Relaxed crystal structures

SiTeSe (P21/c), relaxed in r2SCAN+D4:
{"group": "P2_1/c", "cell": {"a": 7.441, "b": 8.019, "c": 6.742, "beta": 111.51}, "sites": [["Si", "4e", 0.1301, 0.129, 0.1332], ["Te", "4e", 0.2784, 0.1193, 0.5346], ["Se", "4e", 0.2004, 0.6228, 0.5181]]}

GeSeS (P21/c), relaxed in r2SCAN+D4:
{"group": "P2_1/c", "cell": {"a": 6.742, "b": 7.825, "c": 6.352, "beta": 108.33}, "sites": [["Ge", "4e", 0.1339, 0.1341, 0.1371], ["Se", "4e", 0.276, 0.1197, 0.5271], ["S", "4e", 0.2135, 0.6158, 0.513]]}

GeTeS (P21/c), relaxed in r2SCAN+D4:
{"group": "P2_1/c", "cell": {"a": 7.432, "b": 7.797, "c": 6.846, "beta": 113.48}, "sites": [["Ge", "4e", 0.1368, 0.1293, 0.1459], ["Te", "4e", 0.2894, 0.1014, 0.5562], ["S", "4e", 0.1925, 0.6197, 0.5153]]}
